Relaxed point defects in SrGe4O9 (P321)

Each is one defect in a periodic cell, named by the atoms that it adds and removes. Nearby atoms may have rearranged, and its site needn't be the most stable one. Unless it was free, the lattice is the bulk crystal's, which may come from another functional.

N in place of one O atom (Ge24NO53Sr6, charge +1), loosely relaxed in r2SCAN:
84
Lattice="0 0 -9.5392 5.688 -9.852 0 -5.688 -9.852 0" pbc="T T T"
Ge -0.166 -12.956 -9.003
O -0.226 -8.13 -8.837
O -1.228 -5.632 -8.809
O 1.4 -6.12 -8.688
O -0.289 -18.254 -8.568
O 4.45 -10.878 -8.602
O -4.261 -10.406 -8.573
O 1.099 -11.814 -8.364
O -3.309 -7.652 -8.252
O 0.745 -3.354 -8.217
O -1.565 -11.616 -8.088
O 2.559 -8.776 -8.086
Ge -2.199 -6.431 -7.578
Ge 0.931 -8.279 -7.519
O -0.303 -14.038 -7.446
Ge -4.331 -11.724 -7.407
Ge 1.139 -4.91 -7.422
Ge 0.927 -17.99 -7.306
Ge 3.655 -9.973 -7.323
O 2.533 -14.853 -7.102
N -2.467 -11.909 -6.988
Ge 0.961 -11.236 -6.727
O 2.751 -4.929 -6.659
O 0.233 -9.643 -6.585
O 0.27 -16.543 -6.419
Ge -1.722 -13.501 -6.381
Ge 0.921 -14.904 -6.328
O 2.707 -11.173 -6.332
O -1.44 -7.308 -6.25
O 1.296 -7.166 -6.201
O 4.553 -9.119 -6.065
O -0.09 -4.955 -6.148
O -4.189 -9.182 -5.993
O 0.241 -1.672 -6.016
O -0.186 -12.082 -5.689
O -0.966 -14.44 -5.054
Ge -0.135 -6.544 -5.146
Sr -1.916 -9.843 -4.982
Sr 3.619 -6.919 -4.985
Sr -1.67 -3.249 -4.964
O 1.514 -14.055 -4.894
Ge -5.553 -9.954 -4.923
Ge 0.085 -13.12 -4.125
O -0.323 -8.083 -4.088
O -1.298 -5.586 -4.043
O 1.292 -6.19 -3.886
O -0.22 -18.259 -3.812
O 4.502 -10.856 -3.845
O -4.169 -10.484 -3.757
O -1.459 -12.313 -3.478
O 1.32 -11.943 -3.49
O 2.542 -8.795 -3.43
O -3.319 -7.571 -3.37
O 0.747 -3.305 -3.395
Ge 0.943 -8.183 -2.839
Ge -2.115 -6.431 -2.744
Ge 1.224 -4.874 -2.678
O -0.098 -14.136 -2.572
Ge 3.664 -9.936 -2.575
Ge 0.898 -17.942 -2.484
Ge -4.5 -11.67 -2.472
O -2.737 -14.712 -2.302
O 0.153 -9.611 -2.06
O 2.753 -14.847 -2.047
Ge 0.974 -11.156 -1.968
Ge -1.789 -13.19 -1.895
O 0.359 -16.54 -1.468
Ge 1.069 -14.92 -1.515
O 2.682 -11.008 -1.47
O -1.312 -7.332 -1.464
O -3.081 -11.965 -1.445
O 1.403 -7.234 -1.411
O 0.044 -4.975 -1.358
O -4.286 -9.254 -1.26
O 4.486 -8.977 -1.328
O -0.127 -1.568 -1.292
O -0.342 -11.883 -1.001
Ge -0.008 -6.566 -0.353
Sr -2.008 -9.728 -0.276
Sr 3.651 -6.741 -0.261
O -1.461 -13.97 -0.246
Sr -1.705 -3.29 -0.182
Ge -0.008 -0.058 -0.156
O 1.277 -13.98 -0.064

N in place of one O atom (Ge24NO53Sr6, charge +3), loosely relaxed in r2SCAN:
84
Lattice="0 0 -9.5392 5.688 -9.852 0 -5.688 -9.852 0" pbc="T T T"
Ge 0.12 -13.163 -9.073
O -0.203 -8.13 -8.856
O -1.214 -5.637 -8.867
O 1.401 -6.067 -8.812
O -0.288 -18.168 -8.59
O -4.318 -10.273 -8.549
O 0.7 -3.3 -8.351
O 4.607 -10.992 -8.345
O 1.055 -11.903 -8.248
O -3.235 -7.675 -8.209
O 2.46 -9.01 -8.108
O -1.961 -11.454 -7.96
Ge -2.088 -6.458 -7.584
Ge 1.168 -4.854 -7.566
Ge 0.651 -1.708 -7.569
Ge 0.881 -8.374 -7.493
O -0.178 -14.131 -7.426
Ge -4.718 -8.186 -7.331
N -2.704 -12.042 -7.229
Ge 3.558 -10.066 -7.203
O 2.695 -14.873 -7.001
O 2.854 -4.977 -6.999
Ge 0.867 -11.309 -6.614
O 0.088 -9.73 -6.606
O 0.356 -16.599 -6.387
Ge 1.062 -14.996 -6.355
Ge -1.672 -13.621 -6.438
O -1.263 -7.314 -6.285
O 2.597 -11.23 -6.189
O 1.4 -7.258 -6.233
O 0.031 -4.915 -6.231
O -4.223 -9.266 -6.008
O 4.507 -9.154 -6.045
O 0.114 -1.725 -5.903
O -0.453 -12.134 -5.735
Ge 0.043 -6.471 -5.195
Sr 3.65 -6.965 -5.001
O -1.253 -14.415 -4.925
O 1.341 -14.088 -4.89
Ge -5.59 -9.961 -4.884
Sr -1.758 -3.271 -4.866
Sr -1.948 -9.61 -4.836
Ge -0.097 -13.161 -4.109
O -0.237 -7.962 -4.057
O -1.19 -5.558 -4.142
O 1.458 -6.01 -4.012
O -0.207 -18.247 -3.837
O 4.518 -10.868 -3.79
O -4.171 -10.402 -3.701
O 1.196 -11.932 -3.646
O -3.161 -7.616 -3.495
O 2.539 -8.876 -3.449
O -1.498 -12.244 -3.332
O 0.803 -3.21 -3.323
Ge 0.976 -8.273 -2.814
Ge -1.966 -6.438 -2.848
Ge 1.282 -4.818 -2.711
Ge -4.657 -8.088 -2.635
O -0.109 -14.099 -2.502
Ge 3.654 -9.974 -2.539
Ge -4.455 -11.592 -2.398
O -2.869 -4.978 -2.274
O -2.761 -14.625 -2.064
Ge 0.947 -11.215 -2.071
O 0.103 -9.672 -2.108
Ge 1.171 -14.971 -1.687
Ge -1.8 -13.098 -1.746
O 0.441 -16.56 -1.637
O 2.655 -11.131 -1.55
O -1.328 -7.344 -1.48
O 1.422 -7.252 -1.461
O 0 -5.032 -1.491
O -3.063 -11.841 -1.305
O -4.257 -9.175 -1.306
O 4.371 -8.976 -1.261
O -0.113 -1.469 -1.232
O -0.215 -11.946 -0.941
Ge 0.011 -6.572 -0.407
Sr -1.998 -9.586 -0.348
Sr 3.652 -6.67 -0.267
Sr -1.63 -3.36 -0.347
Ge 0.02 -19.589 -0.226
O 1.46 -14.176 -0.13
O -1.441 -13.845 -0.07

N in place of one O atom (Ge24NO53Sr6, charge +2, atomic moments summing to 0.8 μB), loosely relaxed in r2SCAN:
84
Lattice="0 0 -9.5392 5.688 -9.852 0 -5.688 -9.852 0" pbc="T T T"
Ge -0.101 -13.112 -8.946
O -1.219 -5.595 -8.889
O -0.28 -8.027 -8.826
O 1.416 -6.065 -8.704
O -0.274 -18.243 -8.579
O 4.479 -10.862 -8.567
O 1.195 -11.896 -8.449
O -4.252 -10.35 -8.448
O 2.531 -8.829 -8.168
O -3.22 -7.71 -8.219
O -1.459 -12.144 -8.141
O 0.831 -3.227 -8.129
Ge 0.945 -8.247 -7.568
Ge -2.045 -6.497 -7.64
Ge 1.267 -4.822 -7.444
O -0.165 -14.054 -7.27
Ge 3.655 -9.951 -7.304
Ge -4.718 -8.193 -7.347
Ge -4.506 -11.589 -7.199
O 2.753 -14.864 -7.125
Ge 0.982 -11.196 -6.861
O -2.757 -14.589 -6.814
O 0.128 -9.659 -6.814
Ge -1.834 -13.023 -6.604
Ge 1.118 -15.014 -6.536
O 0.36 -16.584 -6.449
O 2.679 -11.137 -6.336
O -3.061 -11.755 -6.169
O -1.349 -7.311 -6.244
O 1.383 -7.214 -6.209
O 0.021 -4.955 -6.184
O -4.304 -9.221 -5.972
O 4.424 -9.017 -6.019
O -0.115 -1.546 -5.997
O -0.09 -11.966 -5.682
Ge -0.03 -6.524 -5.158
Sr -2.041 -9.592 -5.039
Sr 3.601 -6.89 -4.984
Sr -1.596 -3.27 -4.955
O 1.48 -14.32 -4.936
Ge -0.018 -0.041 -4.864
N -1.503 -13.517 -4.71
Ge 0.316 -13.188 -4.271
O -0.252 -8.08 -4.1
O -1.25 -5.601 -4.075
O 1.37 -6.092 -3.971
O -0.263 -18.206 -3.791
O -2.138 -12.852 -3.781
O 4.432 -10.856 -3.776
O -4.266 -10.383 -3.684
O 1.299 -11.959 -3.482
O 2.489 -8.838 -3.365
O -3.257 -7.656 -3.415
O 0.732 -3.266 -3.397
Ge 0.881 -8.285 -2.767
Ge -2.112 -6.436 -2.792
O -0.129 -14.093 -2.666
Ge 1.202 -4.853 -2.721
Ge 0.954 -18.014 -2.518
Ge -4.465 -11.663 -2.464
Ge 3.608 -9.956 -2.509
O 2.674 -14.854 -2.196
O -2.802 -14.821 -2.171
O 0.079 -9.725 -2.03
Ge 0.954 -11.243 -1.905
Ge -1.777 -13.383 -1.796
O 0.34 -16.57 -1.594
Ge 1.021 -14.956 -1.562
O -2.933 -11.975 -1.56
O -1.288 -7.322 -1.517
O 2.649 -11.076 -1.426
O 1.379 -7.278 -1.408
O 0.035 -4.951 -1.404
O 4.485 -9.039 -1.29
O -4.245 -9.243 -1.203
O -0.02 -1.611 -1.206
O -0.366 -12.072 -1.055
Ge 0.002 -6.517 -0.396
O -1.269 -14.25 -0.28
Sr 3.646 -6.835 -0.245
O 1.342 -14.102 -0.071
Sr -1.989 -9.835 -0.143
Sr -1.716 -3.267 -0.143
Ge 0.02 -0.069 -0.132

N in place of one O atom (Ge24NO53Sr6, charge -1), loosely relaxed in r2SCAN:
84
Lattice="0 0 -9.5392 5.688 -9.852 0 -5.688 -9.852 0" pbc="T T T"
Ge -5.632 -9.926 -9.527
Sr -1.946 -9.909 -9.455
Sr -1.73 -16.405 -9.378
O -0.111 -8.131 -9.117
Ge -0.027 -13.143 -9.04
O 1.38 -5.986 -8.987
O -1.242 -5.69 -8.871
O 4.478 -10.829 -8.452
O -4.231 -10.521 -8.399
O -0.257 -18.3 -8.299
O -1.502 -12.405 -8.164
O 2.703 -8.651 -8.191
O -0.086 -14.775 -8.142
O -3.316 -7.74 -8.149
O 0.627 -3.282 -8.122
O 1.242 -12.504 -7.836
Ge 0.988 -8.359 -7.77
Ge -2.229 -6.427 -7.596
Ge 1.049 -4.957 -7.58
O 0.17 -9.862 -7.304
O 2.566 -14.832 -7.203
Ge 3.767 -9.751 -7.229
Ge 0.973 -17.897 -7.056
Ge -4.609 -11.704 -7.137
O 2.749 -4.932 -7.064
Ge -2 -13.297 -6.714
Ge 0.821 -14.688 -6.559
Ge 1.037 -11.26 -6.622
O 1.239 -7.189 -6.489
O -1.459 -7.373 -6.317
O -0.16 -4.999 -6.286
O 2.71 -10.833 -6.24
O 0.536 -16.455 -6.108
O -3.16 -12.039 -6.125
O 4.526 -8.884 -5.87
O -0.162 -1.529 -5.913
O -4.241 -9.257 -5.844
N -0.827 -14.071 -5.61
O 1.607 -13.632 -5.273
Ge -0.098 -6.606 -5.314
O -0.013 -11.427 -5.236
Ge -5.668 -9.879 -4.751
Sr -1.742 -3.28 -4.837
Sr -1.759 -16.365 -4.663
Sr -1.995 -9.937 -4.685
Ge 0.105 -13.073 -4.298
O -0.159 -8.185 -4.309
O 1.346 -6.052 -4.245
O -1.242 -5.72 -4.123
O 4.463 -10.821 -3.65
O -0.243 -18.24 -3.571
O -4.274 -10.514 -3.62
O 2.659 -8.711 -3.365
O 0.627 -3.336 -3.424
O -1.343 -12.296 -3.333
O -3.324 -7.738 -3.343
O -0.054 -14.652 -3.233
O 1.37 -12.396 -3.092
Ge 0.961 -8.329 -2.959
Ge -2.17 -6.481 -2.841
Ge 1.064 -5.013 -2.833
O 2.828 -4.922 -2.524
Ge 3.706 -9.812 -2.397
Ge 1.02 -1.906 -2.42
Ge 0.941 -17.933 -2.279
O 2.72 -14.853 -2.331
O 0.15 -9.767 -2.307
Ge -2.019 -13.283 -2.051
Ge 0.999 -14.787 -1.832
Ge 0.999 -11.256 -1.826
O 1.259 -7.056 -1.766
O -1.384 -7.362 -1.547
O -0.1 -4.925 -1.488
O -3.215 -12.108 -1.42
O 0.531 -16.463 -1.324
O 2.664 -10.833 -1.336
O -0.173 -1.569 -1.151
O -4.223 -9.259 -1.061
O 4.579 -8.906 -1.13
O -1.077 -14.075 -0.786
O 1.44 -13.654 -0.546
O -0.141 -11.575 -0.529
Ge -0.071 -6.532 -0.52
Sr -1.822 -3.278 -0.018

N in place of one O atom (Ge24NO53Sr6, atomic moments summing to 0.7 μB), loosely relaxed in r2SCAN:
84
Lattice="0 0 -9.5392 5.688 -9.852 0 -5.688 -9.852 0" pbc="T T T"
Sr -2.06 -9.894 -9.527
Ge -0.062 -12.916 -9.042
O -1.232 -5.741 -9.004
O -0.186 -8.166 -8.945
O 1.383 -6.045 -8.918
O -0.276 -18.264 -8.46
O 4.382 -10.845 -8.499
O -4.311 -10.461 -8.392
O -3.271 -7.784 -8.235
O 0.728 -3.291 -8.176
O -1.433 -12.071 -8.058
O 2.607 -8.755 -8.1
O 1.344 -12.276 -7.959
Ge -2.117 -6.528 -7.718
N -0.242 -14.178 -7.599
Ge 0.95 -8.312 -7.607
Ge 1.17 -4.929 -7.547
O 2.719 -14.864 -7.329
Ge 0.971 -18.019 -7.218
Ge -4.54 -11.729 -7.155
Ge 3.695 -9.875 -7.191
O -2.796 -14.753 -7.123
O 0.167 -9.705 -6.827
Ge -1.822 -13.269 -6.714
Ge 1.114 -14.874 -6.606
Ge 1.008 -11.242 -6.585
O 0.47 -16.516 -6.351
O 1.309 -7.07 -6.403
O -1.382 -7.322 -6.347
O -0.078 -4.902 -6.272
O -3.125 -12.081 -6.129
O 2.7 -10.938 -6.108
O 4.557 -8.917 -5.971
O -0.134 -1.512 -5.969
O -4.198 -9.22 -5.893
O -0.143 -11.788 -5.384
Ge -0.108 -6.477 -5.279
O 1.481 -13.935 -5.18
O -1.324 -14.043 -5.15
Sr 3.75 -6.628 -4.925
Sr -1.888 -9.935 -4.766
Ge -5.62 -9.85 -4.809
Sr -1.778 -3.174 -4.822
O -0.238 -8.01 -4.252
Ge 0.037 -13.246 -4.187
O -1.332 -5.611 -4.154
O 1.328 -6 -4.132
O -0.227 -18.183 -3.665
O 4.503 -10.775 -3.702
O -4.227 -10.456 -3.681
O 2.623 -8.664 -3.526
O 0.603 -3.206 -3.387
O -3.321 -7.651 -3.321
O 1.438 -12.499 -3.184
O -0.06 -14.735 -3.074
O -1.184 -12.287 -3.112
Ge 0.94 -8.315 -2.973
Ge -2.078 -6.488 -2.813
Ge 1.092 -4.83 -2.844
O 0.129 -9.88 -2.704
Ge 3.64 -9.77 -2.523
Ge -4.657 -11.602 -2.405
Ge 0.921 -17.92 -2.329
O 2.793 -4.865 -2.327
O -2.866 -5.075 -2.082
Ge 0.95 -11.283 -2.013
Ge -2.032 -13.225 -1.895
Ge 1.074 -14.88 -1.742
O -1.232 -7.484 -1.627
O 2.587 -10.791 -1.496
O 1.403 -7.383 -1.539
O -0.049 -5.07 -1.536
O -3.209 -11.969 -1.407
O 0.534 -16.525 -1.244
O -4.304 -9.334 -1.163
O 4.508 -8.91 -1.23
O -0.214 -1.586 -1.158
O -0.117 -11.454 -0.619
O -1.227 -13.979 -0.522
O 1.342 -13.706 -0.458
Ge 0.014 -6.646 -0.511
Sr 3.688 -6.716 -0.189
Sr -1.822 -3.332 -0.08
Ge -0.043 -0.08 -0.034

One interstitial Cu atom (CuGe24O54Sr6), relaxed in r2SCAN with the lattice free:
85
Lattice="0.0007 0.001 -9.6123 11.3201 -0.0007 0.0008 -16.9815 -9.9371 9.6122" pbc="T T T"
O -1.259 -0.936 -8.519
O 1.417 -0.618 -8.5
Ge 1.048 -1.838 -7.28
Ge 9.36 -0.13 -7.095
Ge 6.619 -1.49 -6.712
O 2.472 -2.197 -6.263
O -0.187 -1.496 -6.053
O 8.278 -1.171 -6.128
O -4.237 -4.012 -5.453
O -6.895 -4.24 -5.4
O 5.508 -1.902 -5.426
Sr -1.833 -3.233 -4.812
Ge 0.096 -0.003 -4.835
Sr 3.812 -0.003 -4.835
Ge -5.6 -3.41 -4.339
O -1.159 -0.931 -3.73
O 1.482 -0.632 -3.717
O 0.588 -3.22 -3.366
O -5.621 -4.922 -3.263
O -4.21 -2.651 -3.322
O 4.523 -2.519 -3.185
Ge -1.962 -6.552 -2.909
Ge 1.131 -4.841 -2.889
O 5.75 -0.043 -2.68
O 2.816 -4.818 -2.386
Ge 1.046 -1.758 -2.429
O -2.793 -5.103 -2.321
Ge 6.521 -1.527 -2.121
Ge -4.511 -5.053 -1.915
Ge 3.673 -3.36 -1.908
O -12.557 -7.496 -1.616
O -9.916 -7.473 -1.579
O 0.007 -5.148 -1.595
O 8.19 -0.969 -1.626
O 2.519 -2.091 -1.455
O -5.032 -6.678 -1.382
O -0.167 -1.524 -1.169
O 5.56 -1.734 -0.661
O -6.831 -4.149 -0.587
O -4.23 -3.893 -0.626
Ge -11.25 -6.705 -0.538
Sr -1.723 -3.379 -0.121
Ge 0.008 -0.003 -0.029
Sr 3.687 -0.004 -0.029
Cu 8.021 -0.004 -0.029
Sr -7.383 -6.564 0.063
O -1.171 -5.795 0.529
Ge 5.73 -3.239 0.48
O -11.421 -8.21 0.603
O -9.89 -6.051 0.568
O -5.828 -8.42 1.111
O 0.628 -3.266 1.324
O -3.141 -7.853 1.397
O -5.653 -4.796 1.537
O 7.065 -2.471 1.521
O -8.791 -8.975 1.568
O 4.423 -2.447 1.558
Ge -1.988 -6.584 1.851
Ge 1.149 -4.891 1.857
Ge -10.46 -8.416 2.063
O -2.844 -5.126 2.329
O 2.867 -4.841 2.264
Ge -4.614 -8.186 2.371
O -11.231 -9.901 2.622
Ge -4.53 -5.103 2.832
Ge 3.698 -3.392 2.851
O -12.458 -7.424 3.127
O 0.039 -5.021 3.205
O -9.871 -7.292 3.264
O -5.072 -6.724 3.308
O -15.499 -9.311 3.658
O -6.82 -9.013 3.672
Ge 0.059 -6.534 4.281
Sr -7.494 -6.71 4.753
O -1.236 -5.703 5.342
O -11.473 -8.042 5.368
O -9.898 -5.931 5.394
O -5.849 -8.448 5.995
O -8.704 -8.773 6.07
O -3.189 -7.747 6.205
Ge -10.362 -8.453 6.654
Ge -7.621 -9.814 7.037
Ge -4.613 -8.106 7.222
O -15.565 -9.325 8.441
O -6.921 -9.008 8.461

One interstitial Ag atom (AgGe24O54Sr6), relaxed in r2SCAN with the lattice free:
85
Lattice="-0.0153 0.0561 9.6363 11.3283 0.0456 -0.0182 -16.9372 9.8101 -9.5512" pbc="T T T"
Sr -13.368 9.784 -9.517
O -6.979 8.991 -8.451
O -15.63 9.236 -8.405
Ge -4.648 8.042 -7.216
Ge -7.704 9.84 -7.071
Ge -10.376 8.399 -6.671
O -3.177 7.679 -6.275
O -8.718 8.72 -6.093
O -5.82 8.343 -5.94
O -11.536 7.907 -5.452
O -9.952 5.823 -5.397
Ge -16.897 9.815 -4.752
Sr -7.55 6.677 -4.741
Sr -13.177 9.761 -4.689
Ge -0.03 6.466 -4.344
O -6.81 8.967 -3.665
O -15.505 9.227 -3.612
O -9.97 7.172 -3.319
O -1.299 7.356 -3.264
O -0.059 4.991 -3.225
O -5.079 6.714 -3.244
Ge 3.642 3.381 -2.928
Ge -4.566 5.091 -2.772
O -11.17 9.795 -2.726
O 2.791 4.833 -2.382
Ge -4.621 8.182 -2.32
O -2.921 5.086 -2.166
Ge -10.386 8.337 -2.106
Ge 1.095 4.885 -1.9
Ge -2.009 6.569 -1.874
O 4.346 2.443 -1.61
O -5.754 4.752 -1.553
O -8.68 8.732 -1.649
O 6.982 2.453 -1.54
O 0.598 3.252 -1.372
O -3.135 7.851 -1.364
O -5.847 8.419 -1.076
O -11.422 8.164 -0.679
O -1.13 5.796 -0.581
O -9.896 5.995 -0.586
Ge 5.62 3.253 -0.515
Ag 7.327 0.199 -0.138
Sr -7.446 6.633 -0.062
Ge 11.227 0.083 -0.021
Sr -1.842 3.389 0.07
O -6.974 4.122 0.529
Ge -11.252 6.681 0.511
O 5.51 1.741 0.635
O -4.368 3.866 0.646
O -0.228 1.572 1.119
O -5.105 6.703 1.371
O 2.479 2.063 1.485
O -12.59 7.49 1.548
O -9.945 7.526 1.539
O -0.005 5.207 1.589
O 8.128 1.206 1.685
Ge 3.608 3.371 1.858
Ge -4.559 5.086 1.898
Ge 6.401 1.695 2.201
O -2.816 5.147 2.166
Ge 0.963 1.751 2.406
O 2.777 4.792 2.442
O 5.713 0.139 2.706
Ge -1.966 6.561 2.823
Ge 1.078 4.836 2.899
O 4.65 2.595 3.05
O 0.504 3.219 3.334
O -5.613 4.999 3.296
O -4.211 2.728 3.418
O 1.427 0.64 3.695
O -1.194 0.929 3.682
O -1.288 5.667 4.188
Ge -5.611 3.497 4.375
Sr -1.888 3.203 4.772
O 5.439 2.01 5.407
O -6.982 4.257 5.359
O -4.28 4.072 5.532
O -0.241 1.523 6.02
O 8.247 1.248 6.122
O 2.413 2.227 6.218
Ge 6.576 1.569 6.659
Ge 9.32 0.17 7.077
Ge 0.988 1.887 7.241
O 1.32 0.675 8.481
O -1.378 0.986 8.513

One interstitial Co atom (CoGe24O54Sr6, net moment 3 μB), relaxed in r2SCAN with the lattice free:
85
Lattice="0.0185 0.1085 -9.6604 -5.667 9.7013 -0.1013 0.1249 19.3762 9.4359" pbc="T T T"
O -4.225 9.198 -8.727
O -0.147 1.658 -8.583
Ge -4.65 8.096 -7.435
Ge -4.689 11.642 -7.34
Ge -2.107 6.514 -7.12
O -3.131 7.812 -6.509
O -5.181 13.094 -6.45
O -0.874 5.894 -6.058
O -4.327 10.415 -6.118
O -4.24 15.599 -5.374
O -5.501 18.03 -5.4
Sr -2.007 9.811 -4.954
Ge -0.072 6.681 -4.514
O -4.274 9.148 -3.858
O -0.216 1.559 -3.752
O -1.575 7.461 -3.735
O -0.701 5.179 -3.584
O -3.16 11.824 -3.538
O -4.577 16.774 -3.161
Ge -4.628 20.932 -3.115
Ge -1.993 13.045 -2.973
Ge -4.513 7.976 -2.567
Ge -4.67 11.537 -2.602
Co -4.825 14.896 -2.461
O -5.402 19.461 -2.534
Ge -1.921 6.3 -2.412
O -2.887 14.33 -2.192
Ge -4.546 18.045 -1.972
O -2.813 18.31 -1.783
O -4.243 22.028 -1.808
O -3.036 7.599 -1.666
O -1.221 12.144 -1.68
O -5.189 12.993 -1.725
O 0.001 14.533 -1.619
O -4.231 10.41 -1.303
O -0.864 5.753 -1.084
Ge 0.059 12.951 -0.59
O -4.029 15.651 -0.562
Ge -3.751 13.757 -0.463
O -5.435 17.858 -0.492
Sr -1.481 16.305 -0.442
Sr -1.858 3.269 -0.237
Ge -5.62 9.761 -0.186
Sr -1.923 9.648 -0.138
Ge -5.613 16.172 0.258
O -4.209 23.244 0.424
O -0.074 11.431 0.457
O -1.119 13.837 0.619
O -1.035 18.583 0.822
O -1.527 7.138 1.095
O -2.961 20.539 1.147
O -4.958 25.957 1.142
O -0.024 4.8 1.227
O -3.125 11.688 1.497
Ge -4.618 20.904 1.668
O -4.621 16.581 1.843
Ge -4.571 24.327 1.751
Ge -2.061 13.059 1.915
O -5.412 19.393 2.136
Ge -1.881 19.477 2.077
O -2.889 24.389 2.322
O -2.962 14.488 2.382
Ge -4.758 14.714 2.716
Ge -4.582 18.029 2.815
O -2.849 18.266 2.98
O -4.275 21.953 3.025
O -1.263 12.176 3.201
O -0.003 14.511 3.211
O -0.042 17.935 3.386
O -1.135 20.369 3.39
Ge 0.043 12.925 4.253
Sr -1.685 16.144 4.371
Sr -1.753 22.659 4.446
Ge 0.101 19.43 4.546
O -0.102 11.4 5.335
O -4.234 23.215 5.251
O -1.196 13.807 5.403
O -1.133 18.493 5.629
O -2.992 20.458 6.016
O -4.938 25.884 6.006
Ge -4.533 24.269 6.623
Ge -1.886 19.397 6.93
O -2.88 24.275 7.219
O 0.045 17.929 8.204
O -1.105 20.309 8.221

One interstitial B atom (BGe24O54Sr6), relaxed in r2SCAN with the lattice free:
85
Lattice="-0.0668 0.0809 9.5839 11.2345 0.1054 -0.0801 -16.6938 9.7279 -9.382" pbc="T T T"
O -6.671 9.013 -8.435
O -15.282 9.081 -8.347
Ge -4.419 8.052 -7.13
Ge -10.155 8.426 -6.597
O -3.008 7.628 -6.15
O -8.52 8.986 -6.127
O -5.687 8.244 -5.871
O -1.099 5.721 -5.186
O -11.173 8.02 -5.25
O -9.713 5.749 -5.03
Sr -7.324 6.523 -4.694
Ge -5.338 9.51 -4.559
Sr -13.023 9.672 -4.522
Ge -11.084 6.553 -4.069
O -6.757 8.752 -3.576
O -15.211 8.978 -3.353
O -4.841 6.554 -3.306
Ge 3.53 3.279 -3.059
O -9.736 7.333 -3.085
O -12.429 7.373 -3.079
Ge -4.396 4.905 -2.787
O -0.074 5.296 -2.719
O 2.686 4.675 -2.378
Ge -7.502 9.861 -2.401
O -2.694 4.9 -2.303
Ge -4.341 7.872 -2.225
Ge -1.68 6.333 -1.885
O 4.437 2.536 -1.774
Ge -10.154 8.398 -1.772
O -4.24 2.598 -1.571
Ge 1.161 4.793 -1.529
O -5.6 4.869 -1.523
O -8.492 8.803 -1.319
O -2.95 7.502 -1.246
O -5.564 8.393 -1.079
O 1.37 1.111 -1.012
Ge -5.667 3.332 -0.515
O -11.235 8.03 -0.453
O 0.76 3.485 -0.407
O -1.081 5.693 -0.355
O -9.669 5.964 -0.313
Sr -1.989 3.212 -0.195
B 1.26 2.204 0.028
Sr -7.313 6.746 0.086
Ge -16.719 9.801 0.075
Sr -13.002 9.729 0.24
O 5.391 1.918 0.451
O -6.916 4.238 0.553
O -4.292 3.932 0.663
Ge -11.091 6.581 0.737
O 2.499 2.187 0.804
O 0.099 1.663 0.877
O 8.048 1.259 1.163
O -4.991 6.696 1.492
Ge 3.455 3.399 1.672
O -12.432 7.448 1.724
Ge 6.426 1.653 1.823
O -9.737 7.377 1.762
Ge -4.506 5.059 1.988
O -0.127 5.323 1.956
Ge 9.121 0.22 2.114
O 5.643 0.117 2.249
O 2.576 4.708 2.432
O -2.819 5.047 2.519
Ge 0.602 1.794 2.791
O 4.316 2.542 2.944
Ge -1.835 6.488 2.908
O -1.149 1.207 3.176
O -4.313 2.556 3.248
Ge 1.007 4.835 3.192
O -5.682 4.856 3.263
O 1.351 0.426 3.721
O 0.331 3.339 3.852
Ge 5.497 3.395 4.171
Sr -2.104 3.205 4.618
O 5.387 1.88 5.266
O -7.008 4.139 5.303
O -4.355 3.909 5.434
O -0.358 1.226 5.716
O 2.432 2.045 5.957
O 8.09 1.215 6.08
Ge 6.445 1.659 6.66
Ge 0.738 2.266 6.719
O 5.672 0.151 7.168
O -1.278 0.959 8.347

One interstitial N atom (Ge24NO54Sr6, net moment 1 μB), relaxed in r2SCAN with the lattice free:
85
Lattice="0.0058 0.0171 9.5452 -5.679 9.8504 0.0143 -17.1273 9.7848 -9.5379" pbc="T T T"
Sr -18.962 13.001 -9.513
O -15.693 9.173 -8.401
O -17.285 11.321 -8.397
Ge -16.083 11.571 -7.14
Ge -19.171 16.277 -6.715
O -20.317 17.527 -6.193
O -16.503 13.005 -6.146
O -15.725 10.384 -5.895
O -10.056 5.909 -5.362
O -11.544 8.078 -5.401
O -18.334 15.518 -5.386
Sr -13.422 9.772 -4.764
Sr -18.898 13.042 -4.712
Ge -11.435 6.578 -4.298
O -15.72 9.215 -3.605
O -17.294 11.303 -3.642
O -14.582 11.788 -3.405
O -12.741 7.406 -3.256
O -10.055 7.301 -3.241
O -17.257 14.924 -3.184
Ge -13.493 13.113 -2.955
Ge -10.411 11.309 -2.858
O -14.507 14.534 -2.748
O -19.935 14.792 -2.503
Ge -16.054 11.508 -2.411
O -11.235 9.866 -2.277
Ge -16.058 14.611 -1.952
Ge -19.107 16.261 -1.97
Ge -10.414 8.355 -1.899
O -4.42 2.674 -1.661
O -6.667 5.775 -1.671
N -5.731 4.886 -1.626
O -12.787 12.378 -1.549
O -16.524 12.97 -1.483
O -8.755 8.708 -1.369
O -20.31 17.45 -1.403
O -15.655 10.421 -1.094
O -10.016 5.814 -0.622
O -11.531 7.983 -0.614
O -18.334 15.459 -0.614
Ge -11.442 13.137 -0.497
Sr -13.354 9.748 0.045
Ge -17.075 9.804 0.009
Sr -7.727 6.679 0.372
O -11.529 11.595 0.52
Ge -17.095 16.323 0.483
O -4.333 3.909 0.551
O -6.961 4.146 0.617
O -6.865 8.95 1.17
O -5.114 6.642 1.441
O -8.741 10.92 1.356
O -14.616 11.931 1.437
O -10.054 7.198 1.545
O -12.719 7.317 1.515
O -17.154 14.806 1.559
Ge -10.418 11.276 1.829
Ge -4.61 4.998 1.891
Ge -13.451 13.176 1.941
O -11.256 9.776 2.224
O -2.905 5.029 2.353
Ge -4.679 8.081 2.409
Ge -7.725 9.872 2.397
O -14.33 14.633 2.4
Ge -10.434 8.339 2.816
Ge -16.022 14.659 2.885
O -5.761 4.744 3.168
O -12.716 12.264 3.233
O -10.036 12.323 3.157
O -8.78 8.751 3.308
O -1.252 0.928 3.658
O -5.872 8.326 3.678
Ge -11.353 13.063 4.229
Ge -5.69 9.839 4.79
Sr -7.643 6.585 5.11
O -4.231 3.875 5.222
O -11.489 11.561 5.34
O -6.853 4.106 5.368
O -6.914 8.924 5.935
O -4.917 6.674 6.049
O -8.733 10.929 6.265
Ge -4.49 5.008 6.517
Ge -4.634 8.051 7.163
Ge -7.7 9.824 7.226
O -1.205 0.928 8.44
O -5.825 8.377 8.418
